Relaxed structures: Fd-3m TiW(111) [bcc (111)] on I4/mmm TiAl3(001)

5 cells of TiW(111) on 6 of TiAl3(001), with [1-21] along [100]; the film is strained by +2.1% and −1.7% in the plane and −0.1% along its normal. The learned potential PET-MAD placed the film on the substrate, for up to three pairs of terminations. DFT then relaxed up to 6 Å on each side of the interface, with the rest of the substrate held and the rest of the film rigid, and the same atoms of each slab alone.

The interface (54 Al, 58 Ti and 40 W atoms), relaxed in r2SCAN+rVV10:
152
Lattice="-7.6313 0 0 -3.8156 -11.4469 0 0 0 40.32" pbc="T T F"
Al -9.541 -11.445 7.248
Al -5.726 -11.445 7.248
Al -7.631 -9.539 7.248
Al -3.816 -9.539 7.248
Al -9.541 -7.629 7.248
Al -5.726 -7.629 7.248
Al -7.631 -5.723 7.248
Al -3.816 -5.723 7.248
Al -5.726 -3.814 7.248
Al -1.91 -3.814 7.248
Al -7.631 -1.907 7.248
Al -3.816 -1.907 7.248
Al -9.54 -9.539 9.346
Al -5.724 -9.539 9.346
Ti -7.63 -7.633 9.287
Ti -3.815 -7.633 9.287
Al -5.724 -5.724 9.346
Al -1.908 -5.724 9.346
Ti -7.63 -3.817 9.287
Ti -3.815 -3.817 9.287
Al -5.724 -1.908 9.346
Al -1.908 -1.908 9.346
Ti -7.63 -0.001 9.287
Ti -3.815 -0.001 9.287
Al -7.632 -9.54 11.433
Al -3.816 -9.54 11.433
Al -9.54 -7.631 11.433
Al -5.724 -7.631 11.433
Al -7.631 -5.724 11.433
Al -3.816 -5.724 11.433
Al -5.724 -3.815 11.433
Al -1.909 -3.815 11.433
Al -7.632 -1.909 11.433
Al -3.816 -1.909 11.433
Al -5.724 0 11.433
Al -1.908 0 11.433
Al -11.433 -11.445 13.533
Al -7.647 -7.632 13.545
Al -3.795 -7.632 13.533
Al -7.636 -3.814 13.542
Al -3.801 -3.818 13.533
Al -3.818 -0.003 13.543
Ti -9.529 -9.544 13.573
Ti -5.728 -9.534 13.578
Ti -9.528 -5.721 13.575
Ti -5.729 -5.728 13.578
Ti -5.718 -1.917 13.561
Ti -1.9 -1.898 13.563
Al -5.722 -7.632 15.571
Al -5.709 -3.78 15.616
Al -1.892 -0.037 15.619
Al -9.527 -11.443 15.688
Al -7.72 -9.548 15.694
Al -3.713 -9.54 15.661
Al -9.532 -7.631 15.738
Al -7.721 -5.716 15.698
Al -3.709 -5.724 15.662
Al -1.896 -3.818 15.691
Al -7.61 -1.91 15.672
Al -3.792 -1.905 15.673
Al -5.717 -9.536 17.308
Al -5.711 -5.729 17.305
Al -5.663 -1.925 17.597
Al -1.842 -1.888 17.61
Ti -3.846 -11.399 17.86
Ti -3.902 -7.635 17.885
Ti -3.85 -3.858 17.856
Al -9.512 -9.586 17.952
Al -9.52 -5.677 17.97
Ti -3.722 -0.027 18.049
Ti -7.526 -3.797 18.055
Ti -7.477 -7.629 18.225
W -5.921 -9.918 19.782
W -9.783 -7.645 19.831
W -5.924 -5.366 19.78
W -2.187 -3.163 19.827
W -6.005 -0.687 19.832
W -4.768 -3.027 20.387
W -0.951 -0.815 20.38
W -8.457 -9.907 20.479
W -4.745 -7.644 20.51
W -8.451 -5.387 20.486
Ti -3.415 -9.95 21.123
Ti -3.416 -5.345 21.116
Ti -7.254 -3.08 21.218
Ti -3.435 -0.757 21.219
Ti -7.244 -7.641 21.291
Ti -2.178 -3.087 22.34
Ti -5.993 -0.761 22.342
Ti -5.965 -9.958 22.354
Ti -9.807 -7.645 22.384
Ti -5.963 -5.331 22.355
W -8.516 -9.941 23.202
W -4.711 -7.645 23.195
W -8.514 -5.353 23.203
W -4.71 -3.055 23.168
W -0.895 -0.787 23.165
W -3.419 -9.949 24.059
W -7.232 -7.653 24.096
W -3.418 -5.357 24.058
W -7.231 -3.06 24.065
W -3.413 -0.795 24.065
Ti -5.967 -9.946 25.017
Ti -9.782 -7.657 25.017
Ti -5.967 -5.367 25.017
Ti -2.151 -3.078 25.017
Ti -5.967 -0.789 25.017
Ti -8.509 -9.946 25.932
Ti -4.694 -7.656 25.932
Ti -8.509 -5.367 25.932
Ti -4.694 -3.078 25.932
Ti -0.878 -0.788 25.932
W -3.423 -9.946 26.847
W -7.238 -7.657 26.847
W -3.423 -5.367 26.847
W -7.238 -3.078 26.847
W -3.423 -0.789 26.847
W -5.966 -9.946 27.76
W -9.782 -7.657 27.76
W -5.966 -5.367 27.76
W -2.151 -3.078 27.76
W -5.966 -0.788 27.76
Ti -8.516 -9.946 28.652
Ti -4.7 -7.657 28.652
Ti -8.516 -5.367 28.652
Ti -4.7 -3.078 28.652
Ti -0.885 -0.788 28.652
Ti -3.431 -9.946 29.559
Ti -7.247 -7.657 29.559
Ti -3.431 -5.367 29.559
Ti -7.247 -3.078 29.559
Ti -3.431 -0.788 29.559
W -5.994 -9.946 30.512
W -9.81 -7.657 30.512
W -5.994 -5.367 30.512
W -2.178 -3.078 30.512
W -5.994 -0.788 30.512
W -8.54 -9.947 31.464
W -4.724 -7.658 31.464
W -8.54 -5.368 31.464
W -4.724 -3.079 31.464
W -0.909 -0.79 31.464
Ti -3.481 -9.949 32.205
Ti -7.297 -7.66 32.205
Ti -3.481 -5.37 32.205
Ti -7.297 -3.081 32.205
Ti -3.481 -0.791 32.205
Ti -6.069 -9.946 33.09
Ti -9.884 -7.657 33.09
Ti -6.069 -5.367 33.09
Ti -2.253 -3.078 33.09
Ti -6.069 -0.789 33.09

The strained slab of Fd-3m TiW(111) [bcc (111)] alone (40 Ti and 40 W atoms), relaxed in r2SCAN+rVV10:
80
Lattice="-7.6313 0 0 -3.8156 -11.4469 0 0 0 26.88" pbc="T T F"
W -5.935 -9.927 6.845
W -9.751 -7.637 6.845
W -5.935 -5.348 6.845
W -2.12 -3.059 6.845
W -5.936 -0.769 6.845
W -8.481 -9.929 7.554
W -4.665 -7.64 7.554
W -8.481 -5.35 7.554
W -4.665 -3.061 7.554
W -0.85 -0.772 7.554
Ti -3.395 -9.927 8.226
Ti -7.211 -7.637 8.227
Ti -3.395 -5.348 8.226
Ti -7.211 -3.059 8.226
Ti -3.395 -0.769 8.226
Ti -5.956 -9.931 9.297
Ti -9.772 -7.641 9.297
Ti -5.956 -5.352 9.297
Ti -2.141 -3.063 9.297
Ti -5.956 -0.773 9.297
W -8.513 -9.932 10.192
W -4.697 -7.643 10.192
W -8.513 -5.353 10.192
W -4.697 -3.064 10.192
W -0.881 -0.774 10.192
W -3.415 -9.933 11.059
W -7.23 -7.643 11.059
W -3.415 -5.354 11.059
W -7.23 -3.064 11.059
W -3.415 -0.775 11.059
Ti -5.968 -9.935 11.988
Ti -9.784 -7.646 11.988
Ti -5.968 -5.356 11.988
Ti -2.152 -3.067 11.988
Ti -5.968 -0.778 11.988
Ti -8.511 -9.935 12.903
Ti -4.695 -7.645 12.903
Ti -8.511 -5.356 12.903
Ti -4.695 -3.067 12.903
Ti -0.879 -0.777 12.903
W -3.424 -9.935 13.817
W -7.24 -7.646 13.817
W -3.424 -5.356 13.817
W -7.24 -3.067 13.817
W -3.424 -0.778 13.817
W -5.968 -9.935 14.731
W -9.783 -7.646 14.731
W -5.968 -5.356 14.731
W -2.152 -3.067 14.731
W -5.968 -0.777 14.731
Ti -8.517 -9.935 15.622
Ti -4.702 -7.646 15.622
Ti -8.517 -5.356 15.622
Ti -4.702 -3.067 15.622
Ti -0.886 -0.777 15.622
Ti -3.432 -9.935 16.53
Ti -7.248 -7.646 16.53
Ti -3.433 -5.356 16.53
Ti -7.248 -3.067 16.53
Ti -3.433 -0.777 16.53
W -5.995 -9.935 17.483
W -9.811 -7.646 17.483
W -5.995 -5.356 17.483
W -2.179 -3.067 17.483
W -5.995 -0.777 17.483
W -8.541 -9.936 18.435
W -4.725 -7.647 18.435
W -8.541 -5.357 18.435
W -4.725 -3.068 18.435
W -0.91 -0.779 18.435
Ti -3.482 -9.938 19.175
Ti -7.298 -7.649 19.175
Ti -3.482 -5.359 19.175
Ti -7.298 -3.07 19.175
Ti -3.482 -0.78 19.175
Ti -6.07 -9.935 20.061
Ti -9.885 -7.646 20.061
Ti -6.07 -5.356 20.061
Ti -2.254 -3.067 20.061
Ti -6.07 -0.778 20.061

The interface (54 Al, 58 Ti and 40 W atoms), relaxed in r2SCAN+rVV10:
152
Lattice="-7.6313 0 0 -3.8156 -11.4469 0 0 0 40.32" pbc="T T F"
Al -7.633 -7.636 7.234
Al -3.818 -7.636 7.234
Al -7.633 -3.82 7.234
Al -3.818 -3.82 7.234
Al -3.818 -0.005 7.234
Al -0.002 -0.005 7.234
Ti -9.541 -9.545 7.339
Ti -5.726 -9.545 7.339
Ti -5.726 -5.729 7.339
Ti -1.91 -5.729 7.339
Ti -5.726 -1.913 7.339
Ti -1.91 -1.913 7.339
Al -7.633 -9.538 9.384
Al -3.817 -9.538 9.384
Al -9.543 -7.633 9.384
Al -5.727 -7.633 9.384
Al -7.633 -5.723 9.384
Al -3.817 -5.723 9.384
Al -5.727 -3.817 9.384
Al -1.911 -3.817 9.384
Al -7.633 -1.907 9.384
Al -3.817 -1.907 9.384
Al -5.727 -0.002 9.384
Al -1.911 -0.002 9.384
Al -9.54 -9.539 11.522
Al -5.725 -9.539 11.522
Al -5.725 -5.723 11.522
Al -1.909 -5.723 11.522
Al -5.725 -1.908 11.522
Al -1.909 -1.908 11.522
Ti -7.632 -7.631 11.586
Ti -3.816 -7.631 11.586
Ti -7.632 -3.816 11.586
Ti -3.816 -3.816 11.586
Ti -3.816 0 11.586
Ti 0 0 11.586
Al -7.612 -9.542 13.689
Al -3.84 -9.546 13.687
Al -9.528 -7.627 13.665
Al -5.742 -7.627 13.69
Al -7.618 -5.719 13.685
Al -3.824 -5.705 13.693
Al -5.704 -3.817 13.691
Al -1.909 -3.804 13.689
Al -7.636 -1.902 13.7
Al -3.803 -1.909 13.702
Al -5.723 -0.001 13.678
Al -1.907 -0.001 13.705
Al -3.879 -7.627 15.644
Al -7.593 -11.439 15.742
Ti -9.551 -9.533 15.731
Al -7.592 -3.835 15.708
Al -3.864 -11.44 15.779
Al -7.616 -7.629 15.75
Ti -1.913 -5.691 15.781
Al -3.793 -3.798 15.832
Ti -5.735 -1.929 15.811
Ti -5.725 -9.525 16.032
Ti -5.693 -5.734 15.966
Ti -1.877 -1.893 15.955
Al -9.529 -11.388 17.49
Al -9.734 -7.635 17.468
Al -1.661 -3.935 17.712
Al -5.71 -3.699 17.795
Al -3.934 -1.823 17.939
Al -7.818 -9.4 17.974
Al -5.545 -7.556 18.024
Al -7.745 -5.979 17.953
Al -1.928 -0.08 18.043
Al -7.522 -1.848 18.183
Al -3.561 -5.535 18.425
Al -3.313 -9.6 18.731
W -2.085 -2.544 19.746
W -5.806 -9.567 19.772
W -5.891 -5.259 19.758
W -9.492 -7.35 19.925
W -5.721 -0.455 19.925
W -8.405 -4.951 20.418
W -4.582 -2.868 20.415
W -4.44 -7.387 20.511
W -0.671 -0.355 20.486
W -8.338 -9.631 20.606
Ti -7.099 -2.763 21.198
Ti -3.223 -0.451 21.248
Ti -7.014 -7.342 21.275
Ti -3.264 -5.017 21.298
Ti -3.221 -9.614 21.463
Ti -5.788 -9.615 22.426
Ti -9.576 -7.295 22.407
Ti -5.839 -5.07 22.376
Ti -2.01 -2.703 22.359
Ti -5.783 -0.51 22.39
W -4.526 -7.325 23.234
W -8.374 -4.995 23.208
W -4.558 -2.789 23.209
W -0.725 -0.454 23.224
W -8.334 -9.625 23.285
W -7.057 -7.32 24.134
W -3.254 -5.034 24.113
W -7.072 -2.762 24.099
W -3.249 -0.48 24.124
W -3.251 -9.626 24.164
Ti -5.8 -9.629 25.066
Ti -9.616 -7.34 25.066
Ti -5.8 -5.05 25.066
Ti -1.984 -2.761 25.066
Ti -5.8 -0.471 25.066
Ti -8.343 -9.629 25.98
Ti -4.527 -7.339 25.98
Ti -8.343 -5.05 25.98
Ti -4.527 -2.76 25.98
Ti -0.712 -0.471 25.98
W -3.256 -9.629 26.895
W -7.072 -7.34 26.895
W -3.256 -5.05 26.895
W -7.072 -2.761 26.895
W -3.256 -0.471 26.895
W -5.8 -9.629 27.808
W -9.615 -7.339 27.808
W -5.8 -5.05 27.808
W -1.984 -2.761 27.808
W -5.8 -0.471 27.808
Ti -8.35 -9.629 28.7
Ti -4.534 -7.339 28.7
Ti -8.35 -5.05 28.7
Ti -4.534 -2.761 28.7
Ti -0.718 -0.471 28.7
Ti -3.265 -9.629 29.608
Ti -7.08 -7.339 29.608
Ti -3.265 -5.05 29.608
Ti -7.08 -2.761 29.608
Ti -3.265 -0.471 29.608
W -5.827 -9.629 30.561
W -9.643 -7.339 30.561
W -5.827 -5.05 30.561
W -2.012 -2.761 30.561
W -5.827 -0.471 30.561
W -8.373 -9.63 31.512
W -4.558 -7.341 31.512
W -8.373 -5.051 31.512
W -4.558 -2.762 31.512
W -0.742 -0.472 31.512
Ti -3.315 -9.632 32.253
Ti -7.13 -7.343 32.253
Ti -3.315 -5.053 32.253
Ti -7.13 -2.764 32.253
Ti -3.315 -0.474 32.253
Ti -5.902 -9.629 33.138
Ti -9.718 -7.34 33.138
Ti -5.902 -5.05 33.138
Ti -2.086 -2.761 33.138
Ti -5.902 -0.471 33.138

The interface (54 Al, 58 Ti and 40 W atoms), relaxed in r2SCAN+rVV10:
152
Lattice="-7.6313 0 0 -3.8156 -11.4469 0 0 0 40.32" pbc="T T F"
Al -7.633 -7.636 7.143
Al -3.818 -7.636 7.143
Al -7.633 -3.82 7.143
Al -3.818 -3.82 7.143
Al -3.818 -0.005 7.143
Al -0.002 -0.005 7.143
Ti -9.541 -9.545 7.248
Ti -5.726 -9.545 7.248
Ti -5.726 -5.729 7.248
Ti -1.91 -5.729 7.248
Ti -5.726 -1.913 7.248
Ti -1.91 -1.913 7.248
Al -7.633 -9.538 9.293
Al -3.817 -9.538 9.293
Al -9.543 -7.633 9.293
Al -5.727 -7.633 9.293
Al -7.633 -5.723 9.293
Al -3.817 -5.723 9.293
Al -5.727 -3.817 9.293
Al -1.911 -3.817 9.293
Al -7.633 -1.907 9.293
Al -3.817 -1.907 9.293
Al -5.727 -0.002 9.293
Al -1.911 -0.002 9.293
Al -9.54 -9.539 11.431
Al -5.725 -9.539 11.431
Al -5.725 -5.723 11.431
Al -1.909 -5.723 11.431
Al -5.725 -1.908 11.431
Al -1.909 -1.908 11.431
Ti -7.632 -7.631 11.495
Ti -3.816 -7.631 11.495
Ti -7.632 -3.816 11.495
Ti -3.816 -3.816 11.495
Ti -3.816 0 11.495
Ti 0 0 11.495
Al -7.652 -9.538 13.59
Al -3.805 -9.54 13.608
Al -9.561 -7.629 13.612
Al -5.714 -7.628 13.585
Al -7.63 -5.715 13.607
Al -3.809 -5.718 13.608
Al -5.716 -3.807 13.609
Al -1.899 -3.826 13.611
Al -7.626 -1.916 13.607
Al -3.816 -1.917 13.609
Al -5.746 -0.002 13.611
Al -1.897 -0.004 13.586
Al -7.673 -11.436 15.571
Al -7.672 -7.642 15.574
Al -11.442 -11.442 15.68
Ti -5.739 -9.539 15.669
Al -3.811 -7.638 15.681
Ti -5.738 -5.683 15.729
Al -7.601 -3.794 15.697
Al -3.785 -3.841 15.697
Ti -1.921 -1.952 15.731
Ti -9.509 -5.749 15.829
Ti -5.694 -1.885 15.831
Ti -9.564 -9.539 15.921
Al -5.871 -7.628 17.436
Al -2.056 -0.003 17.434
Al -5.558 -3.809 17.71
Al -1.742 -3.827 17.712
Al -3.894 -5.834 17.781
Al -7.708 -1.799 17.781
Al -9.287 -7.568 17.909
Al -5.465 -0.07 17.906
Al -4.044 -9.54 17.965
Al -7.316 -5.555 18.441
Al -3.497 -2.081 18.444
Al -6.891 -9.541 18.851
Ti -9.54 -9.546 19.721
Ti -2.103 -5.428 19.721
Ti -5.917 -2.21 19.718
Ti -5.229 -7.192 19.864
Ti -1.409 -0.434 19.858
W -4.53 -4.657 20.283
W -8.345 -2.972 20.284
W -8.038 -7.362 20.441
W -4.22 -0.275 20.445
W -4.336 -9.536 20.706
W -6.937 -4.978 21.28
W -3.12 -2.652 21.279
W -6.84 -9.54 21.487
W -2.993 -7.33 21.477
W -6.808 -0.296 21.476
Ti -1.808 -4.971 22.329
Ti -5.621 -2.661 22.326
Ti -9.349 -9.543 22.386
Ti -5.626 -7.197 22.4
Ti -1.804 -0.435 22.397
Ti -4.363 -4.916 23.104
Ti -8.181 -2.723 23.106
Ti -8.155 -7.273 23.193
Ti -4.345 -0.368 23.195
Ti -4.293 -9.54 23.326
W -6.896 -4.956 24.11
W -3.083 -2.681 24.109
W -6.885 -9.543 24.194
W -3.071 -7.233 24.16
W -6.887 -0.406 24.156
W -9.416 -9.546 25.058
W -5.6 -7.257 25.058
W -1.784 -4.968 25.058
W -5.6 -2.678 25.058
W -1.784 -0.389 25.058
Ti -4.329 -9.546 25.972
Ti -8.144 -7.257 25.972
Ti -4.329 -4.968 25.972
Ti -8.144 -2.678 25.972
Ti -4.328 -0.389 25.972
Ti -6.871 -9.546 26.887
Ti -3.056 -7.257 26.887
Ti -6.871 -4.967 26.887
Ti -3.056 -2.678 26.887
Ti -6.871 -0.389 26.887
W -9.416 -9.546 27.802
W -5.6 -7.257 27.802
W -1.784 -4.968 27.802
W -5.6 -2.678 27.802
W -1.785 -0.389 27.802
W -4.334 -9.547 28.708
W -8.15 -7.258 28.708
W -4.334 -4.968 28.708
W -8.15 -2.679 28.708
W -4.334 -0.389 28.708
Ti -6.88 -9.547 29.6
Ti -3.064 -7.258 29.6
Ti -6.88 -4.969 29.6
Ti -3.064 -2.679 29.6
Ti -6.88 -0.39 29.6
Ti -9.431 -9.545 30.541
Ti -5.615 -7.256 30.541
Ti -1.8 -4.966 30.541
Ti -5.615 -2.677 30.541
Ti -1.8 -0.388 30.541
W -4.349 -9.55 31.518
W -8.164 -7.261 31.518
W -4.349 -4.971 31.518
W -8.164 -2.682 31.518
W -4.349 -0.393 31.518
W -6.909 -9.556 32.209
W -3.093 -7.266 32.209
W -6.909 -4.977 32.209
W -3.093 -2.687 32.209
W -6.909 -0.398 32.209
Ti -9.46 -9.549 33.203
Ti -5.644 -7.259 33.203
Ti -1.829 -4.97 33.203
Ti -5.644 -2.68 33.203
Ti -1.829 -0.391 33.203

The strained slab of Fd-3m TiW(111) [bcc (111)] alone (40 Ti and 40 W atoms), relaxed in r2SCAN+rVV10:
80
Lattice="-7.6313 0 0 -3.8156 -11.4469 0 0 0 26.88" pbc="T T F"
Ti -9.434 -9.54 6.678
Ti -5.612 -7.252 6.676
Ti -1.803 -4.969 6.677
Ti -5.614 -2.669 6.677
Ti -1.794 -0.392 6.677
W -4.346 -9.538 7.677
W -8.16 -7.248 7.678
W -4.346 -4.958 7.677
W -8.16 -2.671 7.678
W -4.344 -0.379 7.678
W -6.905 -9.534 8.355
W -3.09 -7.244 8.355
W -6.906 -4.954 8.355
W -3.09 -2.666 8.355
W -6.906 -0.376 8.355
Ti -9.457 -9.533 9.303
Ti -5.643 -7.243 9.301
Ti -1.826 -4.955 9.302
Ti -5.642 -2.663 9.302
Ti -1.826 -0.376 9.302
Ti -4.371 -9.534 10.245
Ti -8.187 -7.244 10.245
Ti -4.372 -4.955 10.245
Ti -8.187 -2.666 10.245
Ti -4.371 -0.376 10.245
W -6.922 -9.537 11.155
W -3.107 -7.248 11.154
W -6.922 -4.958 11.155
W -3.107 -2.669 11.155
W -6.922 -0.379 11.155
W -9.447 -9.544 12.072
W -5.631 -7.255 12.072
W -1.815 -4.965 12.072
W -5.631 -2.676 12.072
W -1.815 -0.387 12.072
Ti -4.359 -9.544 12.986
Ti -8.175 -7.255 12.986
Ti -4.359 -4.966 12.986
Ti -8.175 -2.676 12.986
Ti -4.359 -0.387 12.986
Ti -6.902 -9.544 13.901
Ti -3.087 -7.255 13.901
Ti -6.902 -4.965 13.901
Ti -3.087 -2.676 13.901
Ti -6.902 -0.387 13.901
W -9.447 -9.544 14.815
W -5.631 -7.255 14.815
W -1.815 -4.966 14.815
W -5.631 -2.676 14.815
W -1.815 -0.387 14.815
W -4.365 -9.545 15.721
W -8.181 -7.255 15.721
W -4.365 -4.966 15.721
W -8.181 -2.677 15.721
W -4.365 -0.387 15.721
Ti -6.911 -9.545 16.614
Ti -3.095 -7.256 16.614
Ti -6.911 -4.966 16.614
Ti -3.095 -2.677 16.614
Ti -6.911 -0.388 16.614
Ti -9.462 -9.543 17.555
Ti -5.646 -7.254 17.555
Ti -1.831 -4.964 17.555
Ti -5.646 -2.675 17.555
Ti -1.831 -0.386 17.555
W -4.38 -9.548 18.531
W -8.195 -7.259 18.531
W -4.38 -4.969 18.531
W -8.195 -2.68 18.531
W -4.38 -0.391 18.531
W -6.939 -9.553 19.223
W -3.124 -7.264 19.223
W -6.94 -4.975 19.223
W -3.124 -2.685 19.223
W -6.94 -0.396 19.223
Ti -9.491 -9.546 20.217
Ti -5.675 -7.257 20.217
Ti -1.86 -4.968 20.217
Ti -5.675 -2.678 20.217
Ti -1.86 -0.389 20.217
